Relaxed structures from a DFT study of Mo(acac)2 adsorbed on Mo(110)

They can include metastable forms and reference structures, such as a clean host or a free molecule. Learned potentials proposed many of the starting structures, and made any amorphous part.

A slab (C10H14Mo101O4), relaxed in rev-vdW-DF2 with the first 50 atoms held:
129
Lattice="13.6343 0 0 -4.5448 12.8545 0 0 0 25" pbc="T T F"
Mo 0 0 6
Mo 2.727 0 6
Mo 5.454 0 6
Mo 8.181 0 6
Mo 10.907 0 6
Mo -0.909 2.571 6
Mo 1.818 2.571 6
Mo 4.545 2.571 6
Mo 7.272 2.571 6
Mo 9.998 2.571 6
Mo -1.818 5.142 6
Mo 0.909 5.142 6
Mo 3.636 5.142 6
Mo 6.363 5.142 6
Mo 9.089 5.142 6
Mo -2.727 7.713 6
Mo 0 7.713 6
Mo 2.727 7.713 6
Mo 5.454 7.713 6
Mo 8.181 7.713 6
Mo -3.636 10.284 6
Mo -0.909 10.284 6
Mo 1.818 10.284 6
Mo 4.545 10.284 6
Mo 7.272 10.284 6
Mo 0.909 1.286 8.226
Mo 3.636 1.286 8.226
Mo 6.363 1.286 8.226
Mo 9.089 1.286 8.226
Mo 11.816 1.286 8.226
Mo 0 3.856 8.226
Mo 2.727 3.856 8.226
Mo 5.454 3.856 8.226
Mo 8.181 3.856 8.226
Mo 10.907 3.856 8.226
Mo -0.909 6.427 8.226
Mo 1.818 6.427 8.226
Mo 4.545 6.427 8.226
Mo 7.272 6.427 8.226
Mo 9.999 6.427 8.226
Mo -1.818 8.998 8.226
Mo 0.909 8.998 8.226
Mo 3.636 8.998 8.226
Mo 6.363 8.998 8.226
Mo 9.089 8.998 8.226
Mo -2.727 11.569 8.226
Mo 0 11.569 8.226
Mo 2.727 11.569 8.226
Mo 5.454 11.569 8.226
Mo 8.181 11.569 8.226
Mo 9.998 2.571 10.413
Mo -1.77 5.173 10.43
Mo 0.911 5.151 10.447
Mo 5.457 7.71 10.45
Mo 0.907 12.846 10.447
Mo 3.588 12.824 10.43
Mo -0.004 0.012 10.459
Mo 2.721 0.022 10.459
Mo 10.889 0.01 10.456
Mo 1.797 2.579 10.481
Mo 4.565 2.563 10.481
Mo 7.284 2.569 10.479
Mo 12.713 2.573 10.479
Mo 3.642 5.121 10.458
Mo 6.367 5.131 10.459
Mo 9.108 5.133 10.455
Mo 0.005 7.736 10.471
Mo 2.733 7.703 10.457
Mo 8.177 7.705 10.45
Mo 10.904 7.717 10.456
Mo -0.915 10.294 10.457
Mo 1.813 10.261 10.471
Mo 4.548 10.28 10.456
Mo 7.276 10.292 10.45
Mo 9.995 10.288 10.45
Mo 9.103 1.201 12.605
Mo 3.628 1.279 12.583
Mo 2.735 3.864 12.583
Mo 10.893 3.942 12.604
Mo 1.854 6.425 12.573
Mo 4.562 6.434 12.58
Mo 7.266 6.447 12.581
Mo -0.899 6.455 12.608
Mo 9.961 6.489 12.568
Mo -1.822 9.027 12.591
Mo 0.909 8.998 12.588
Mo 3.64 8.97 12.592
Mo 6.364 8.986 12.602
Mo 9.089 9.012 12.603
Mo 2.717 11.541 12.607
Mo 5.491 11.509 12.569
Mo -2.744 11.563 12.58
Mo -0.036 11.572 12.572
Mo 8.187 11.55 12.582
Mo 11.831 1.248 12.674
Mo 0.893 1.28 12.685
Mo 6.354 1.267 12.729
Mo 0.009 3.876 12.729
Mo 5.471 3.864 12.685
Mo 8.166 3.895 12.673
H 1.275 0.69 14.638
Mo 9.998 2.572 14.557
H 5.108 4.479 14.634
C 7.592 0.512 14.746
O 8.961 0.761 14.695
C -0.477 2.176 14.708
C 6.839 2.971 14.708
O 11.035 4.384 14.693
C -1.231 4.635 14.742
H -1.305 6.866 14.693
H 3.127 11.138 14.7
O 11.859 1.637 14.784
O 8.137 3.509 14.784
C 6.639 1.552 14.96
C -0.277 3.595 14.958
C 0.554 1.254 15.326
C 5.808 3.893 15.325
C -0.957 5.993 15.328
C 2.772 12.009 15.332
H 5.72 1.276 15.48
H 0.641 3.872 15.481
H 0.104 6.14 15.561
H 1.709 11.861 15.557
H 0.037 0.444 15.86
H 6.324 4.69 15.879
H 1.22 1.8 16.009
H 5.125 3.344 15.989
H -1.569 6.126 16.238
H 3.377 11.88 16.248

A slab (C10H14Mo101O4), relaxed in rev-vdW-DF2 with the first 50 atoms held:
129
Lattice="13.6343 0 0 -4.5448 12.8545 0 0 0 25" pbc="T T F"
Mo 0 0 6
Mo 2.727 0 6
Mo 5.454 0 6
Mo 8.181 0 6
Mo 10.907 0 6
Mo -0.909 2.571 6
Mo 1.818 2.571 6
Mo 4.545 2.571 6
Mo 7.272 2.571 6
Mo 9.998 2.571 6
Mo -1.818 5.142 6
Mo 0.909 5.142 6
Mo 3.636 5.142 6
Mo 6.363 5.142 6
Mo 9.089 5.142 6
Mo -2.727 7.713 6
Mo 0 7.713 6
Mo 2.727 7.713 6
Mo 5.454 7.713 6
Mo 8.181 7.713 6
Mo -3.636 10.284 6
Mo -0.909 10.284 6
Mo 1.818 10.284 6
Mo 4.545 10.284 6
Mo 7.272 10.284 6
Mo 0.909 1.286 8.226
Mo 3.636 1.286 8.226
Mo 6.363 1.286 8.226
Mo 9.089 1.286 8.226
Mo 11.816 1.286 8.226
Mo 0 3.856 8.226
Mo 2.727 3.856 8.226
Mo 5.454 3.856 8.226
Mo 8.181 3.856 8.226
Mo 10.907 3.856 8.226
Mo -0.909 6.427 8.226
Mo 1.818 6.427 8.226
Mo 4.545 6.427 8.226
Mo 7.272 6.427 8.226
Mo 9.999 6.427 8.226
Mo -1.818 8.998 8.226
Mo 0.909 8.998 8.226
Mo 3.636 8.998 8.226
Mo 6.363 8.998 8.226
Mo 9.089 8.998 8.226
Mo -2.727 11.569 8.226
Mo 0 11.569 8.226
Mo 2.727 11.569 8.226
Mo 5.454 11.569 8.226
Mo 8.181 11.569 8.226
Mo 7.276 2.579 10.45
Mo 0.906 5.137 10.446
Mo 3.588 5.113 10.433
Mo 5.453 7.713 10.417
Mo -3.633 10.292 10.447
Mo 7.318 10.314 10.429
Mo 0.914 12.85 10.449
Mo 0.005 0.023 10.471
Mo 10.904 0.003 10.456
Mo 1.813 2.551 10.472
Mo 4.548 2.567 10.457
Mo 9.995 2.574 10.45
Mo 12.719 2.582 10.456
Mo -1.825 5.161 10.457
Mo 6.343 5.151 10.457
Mo 9.086 5.151 10.457
Mo 0.016 7.708 10.478
Mo 2.744 7.707 10.478
Mo 8.168 7.714 10.479
Mo 10.888 7.719 10.477
Mo -0.909 10.267 10.452
Mo 1.819 10.274 10.458
Mo 4.562 10.273 10.461
Mo -1.81 12.845 10.459
Mo 3.633 12.848 10.45
Mo 0.909 1.287 12.588
Mo 3.641 1.256 12.59
Mo 6.363 1.27 12.604
Mo 9.087 1.296 12.601
Mo 11.813 1.313 12.591
Mo 2.714 3.833 12.602
Mo 5.489 3.795 12.567
Mo 8.188 3.834 12.581
Mo -0.036 3.862 12.574
Mo 10.891 3.85 12.579
Mo 4.559 6.342 12.614
Mo -0.912 6.426 12.585
Mo -1.802 9.006 12.586
Mo 0.901 9.01 12.637
Mo 6.35 9.082 12.604
Mo -2.688 11.568 12.573
Mo 0.023 11.562 12.59
Mo 2.716 11.585 12.586
Mo 5.414 11.628 12.572
Mo 8.192 11.597 12.605
Mo 1.81 6.425 12.73
Mo 7.29 6.385 12.671
Mo 9.985 6.424 12.686
Mo 3.604 9.033 12.695
Mo 9.105 9.02 12.723
H 10.428 5.873 14.628
Mo 5.486 7.707 14.562
H 3.117 3.46 14.711
O 4.422 5.911 14.71
C 8.635 7.31 14.703
O 6.512 9.519 14.694
C 7.88 9.771 14.743
H 7.797 12 14.701
C 3.055 5.685 14.776
O 7.339 6.77 14.785
C 2.351 8.162 14.774
O 3.658 8.662 14.811
C 2.119 6.739 14.971
C 8.834 8.731 14.954
C 2.758 4.326 15.346
C 9.67 6.389 15.316
H 1.6 10.123 15.342
C 8.152 11.128 15.331
H 0.358 8.835 15.368
H 1.182 6.476 15.468
H 9.752 9.008 15.476
H 1.692 4.186 15.556
C 1.418 9.064 15.568
H 9.215 11.278 15.558
H 9.16 5.552 15.811
H 10.31 6.926 16.031
H 7.546 11.254 16.247
H 3.349 4.184 16.269
H 1.602 8.903 16.647

A slab (C10H14Mo101O4), relaxed in rev-vdW-DF2 with the first 50 atoms held:
129
Lattice="13.6343 0 0 -4.5448 12.8545 0 0 0 25" pbc="T T F"
Mo 0 0 6
Mo 2.727 0 6
Mo 5.454 0 6
Mo 8.181 0 6
Mo 10.907 0 6
Mo -0.909 2.571 6
Mo 1.818 2.571 6
Mo 4.545 2.571 6
Mo 7.272 2.571 6
Mo 9.998 2.571 6
Mo -1.818 5.142 6
Mo 0.909 5.142 6
Mo 3.636 5.142 6
Mo 6.363 5.142 6
Mo 9.089 5.142 6
Mo -2.727 7.713 6
Mo 0 7.713 6
Mo 2.727 7.713 6
Mo 5.454 7.713 6
Mo 8.181 7.713 6
Mo -3.636 10.284 6
Mo -0.909 10.284 6
Mo 1.818 10.284 6
Mo 4.545 10.284 6
Mo 7.272 10.284 6
Mo 0.909 1.286 8.226
Mo 3.636 1.286 8.226
Mo 6.363 1.286 8.226
Mo 9.089 1.286 8.226
Mo 11.816 1.286 8.226
Mo 0 3.856 8.226
Mo 2.727 3.856 8.226
Mo 5.454 3.856 8.226
Mo 8.181 3.856 8.226
Mo 10.907 3.856 8.226
Mo -0.909 6.427 8.226
Mo 1.818 6.427 8.226
Mo 4.545 6.427 8.226
Mo 7.272 6.427 8.226
Mo 9.999 6.427 8.226
Mo -1.818 8.998 8.226
Mo 0.909 8.998 8.226
Mo 3.636 8.998 8.226
Mo 6.363 8.998 8.226
Mo 9.089 8.998 8.226
Mo -2.727 11.569 8.226
Mo 0 11.569 8.226
Mo 2.727 11.569 8.226
Mo 5.454 11.569 8.226
Mo 8.181 11.569 8.226
Mo 2.728 0.002 10.448
Mo 8.209 0.026 10.413
Mo 10.923 0.027 10.442
Mo 7.266 2.577 10.431
Mo 9.094 5.142 10.443
Mo -2.729 7.717 10.45
Mo 2.727 7.689 10.436
Mo 0.915 12.849 10.449
Mo 1.803 2.565 10.457
Mo 4.53 2.584 10.462
Mo 10.004 2.58 10.455
Mo 12.72 2.571 10.472
Mo -1.814 5.147 10.46
Mo 0.914 5.105 10.463
Mo 3.626 5.136 10.471
Mo 6.358 5.141 10.452
Mo 0.011 7.705 10.474
Mo 5.453 7.736 10.459
Mo 8.171 7.712 10.453
Mo -0.916 10.286 10.452
Mo 1.812 10.286 10.483
Mo 4.546 10.324 10.46
Mo 7.258 10.301 10.478
Mo 9.989 10.277 10.454
Mo 9.087 12.851 10.465
Mo 3.605 1.241 12.575
Mo 6.365 1.25 12.56
Mo 0.9 1.259 12.575
Mo 9.091 1.307 12.557
Mo 11.798 1.263 12.586
Mo -0.016 3.868 12.632
Mo 8.195 3.866 12.563
Mo 10.899 3.861 12.586
Mo 7.319 6.405 12.574
Mo 9.998 6.434 12.597
Mo -0.961 6.46 12.573
Mo -1.822 9.002 12.61
Mo 3.584 8.958 12.565
Mo 9.065 9.013 12.599
Mo 0.842 9.094 12.648
Mo -2.741 11.545 12.599
Mo -0.061 11.598 12.612
Mo 8.176 11.556 12.604
Mo 2.72 3.816 12.745
Mo 5.464 3.773 12.658
Mo 1.787 6.445 12.698
Mo 4.631 6.357 12.668
Mo 6.351 8.91 12.652
Mo 5.409 11.526 12.704
Mo 2.696 11.682 12.695
O 4.947 8.982 14.332
O 2.306 9.36 14.322
H 6.244 3.356 14.525
Mo 3.297 7.46 14.568
H -0.462 4.349 14.715
C 4.269 4.483 14.696
C 5.146 10.377 14.662
C 2.53 10.738 14.685
C 3.924 11.188 14.735
C 1.728 4.743 14.802
O 4.557 5.863 14.777
O 1.714 6.141 14.81
C 2.931 4.005 14.995
C 5.405 3.665 15.254
H 4.043 12.093 15.339
C 0.451 4.182 15.366
H 2.847 3.038 15.496
H 0.544 10.973 15.503
H 0.534 3.113 15.591
H 7.061 9.987 15.584
H 5.057 2.721 15.691
C 6.122 10.516 15.808
C 1.592 11.174 15.783
H 5.957 4.264 15.994
H 6.363 11.576 15.975
H 1.695 12.252 15.969
H 0.175 4.737 16.28
H 5.692 10.101 16.739
H 1.811 10.63 16.722

A slab (C10H14Mo101O4), relaxed in rev-vdW-DF2 with the first 50 atoms held:
129
Lattice="13.6343 0 0 -4.5448 12.8545 0 0 0 25" pbc="T T F"
Mo 0 0 6
Mo 2.727 0 6
Mo 5.454 0 6
Mo 8.181 0 6
Mo 10.907 0 6
Mo -0.909 2.571 6
Mo 1.818 2.571 6
Mo 4.545 2.571 6
Mo 7.272 2.571 6
Mo 9.998 2.571 6
Mo -1.818 5.142 6
Mo 0.909 5.142 6
Mo 3.636 5.142 6
Mo 6.363 5.142 6
Mo 9.089 5.142 6
Mo -2.727 7.713 6
Mo 0 7.713 6
Mo 2.727 7.713 6
Mo 5.454 7.713 6
Mo 8.181 7.713 6
Mo -3.636 10.284 6
Mo -0.909 10.284 6
Mo 1.818 10.284 6
Mo 4.545 10.284 6
Mo 7.272 10.284 6
Mo 0.909 1.286 8.226
Mo 3.636 1.286 8.226
Mo 6.363 1.286 8.226
Mo 9.089 1.286 8.226
Mo 11.816 1.286 8.226
Mo 0 3.856 8.226
Mo 2.727 3.856 8.226
Mo 5.454 3.856 8.226
Mo 8.181 3.856 8.226
Mo 10.907 3.856 8.226
Mo -0.909 6.427 8.226
Mo 1.818 6.427 8.226
Mo 4.545 6.427 8.226
Mo 7.272 6.427 8.226
Mo 9.999 6.427 8.226
Mo -1.818 8.998 8.226
Mo 0.909 8.998 8.226
Mo 3.636 8.998 8.226
Mo 6.363 8.998 8.226
Mo 9.089 8.998 8.226
Mo -2.727 11.569 8.226
Mo 0 11.569 8.226
Mo 2.727 11.569 8.226
Mo 5.454 11.569 8.226
Mo 8.181 11.569 8.226
Mo 0.016 0.029 10.422
Mo 2.74 0.025 10.437
Mo 7.259 2.546 10.437
Mo 9.983 2.542 10.422
Mo 9.089 5.106 10.439
Mo 8.164 7.675 10.443
Mo -2.71 7.75 10.443
Mo -3.635 10.32 10.439
Mo 1.82 2.584 10.456
Mo 4.541 2.574 10.467
Mo 12.711 2.582 10.455
Mo -1.796 5.121 10.469
Mo 6.362 5.12 10.458
Mo 0.913 5.153 10.459
Mo 3.643 5.154 10.46
Mo -0.017 7.718 10.493
Mo 2.727 7.713 10.462
Mo 5.471 7.708 10.493
Mo -0.908 10.306 10.458
Mo 1.81 10.272 10.46
Mo 4.54 10.273 10.459
Mo 7.25 10.304 10.469
Mo 3.634 12.842 10.456
Mo 6.377 12.844 10.455
Mo 0.913 12.852 10.467
Mo 10.112 6.436 12.478
Mo 8.976 8.99 12.478
Mo 0.916 1.308 12.558
Mo 3.625 1.268 12.578
Mo 6.373 1.304 12.578
Mo 9.082 1.263 12.558
Mo 11.816 1.286 12.598
Mo 0.036 3.846 12.604
Mo 2.734 3.877 12.6
Mo 5.43 3.857 12.591
Mo 1.813 6.437 12.607
Mo 4.583 6.424 12.604
Mo 0.871 9.002 12.604
Mo 3.641 8.989 12.607
Mo 2.719 11.549 12.6
Mo 0.024 11.569 12.591
Mo 5.418 11.58 12.604
Mo 10.904 3.763 12.743
Mo 8.218 3.918 12.659
Mo -0.855 6.339 12.679
Mo 6.309 9.087 12.679
Mo -2.765 11.508 12.659
Mo 8.184 11.663 12.743
Mo 7.31 6.417 12.755
Mo -1.856 9.009 12.755
O 11.068 6.175 14.403
O 8.021 9.251 14.403
Mo 9.544 7.713 14.489
C 9.491 4.276 14.744
C 10.87 4.79 14.727
C 8.156 4.923 14.742
C -2.702 10.504 14.742
C 8.219 10.636 14.726
C 9.597 11.15 14.745
O 8.025 6.335 14.779
O -2.571 9.092 14.779
H 9.45 3.333 15.3
H -3.997 12.093 15.3
H 6.138 4.67 15.475
H -0.683 10.756 15.475
H 7.157 3.214 15.64
H -0.8 4.613 15.604
H 6.254 10.811 15.603
H -1.703 12.213 15.639
C 7.154 4.31 15.704
C -1.699 11.116 15.704
C 11.791 4.354 15.844
C 7.297 11.073 15.842
H 11.736 3.266 15.992
H 7.349 12.161 15.989
H 7.398 4.61 16.741
H -1.943 10.818 16.741
H 11.513 4.855 16.791
H 7.577 10.575 16.791
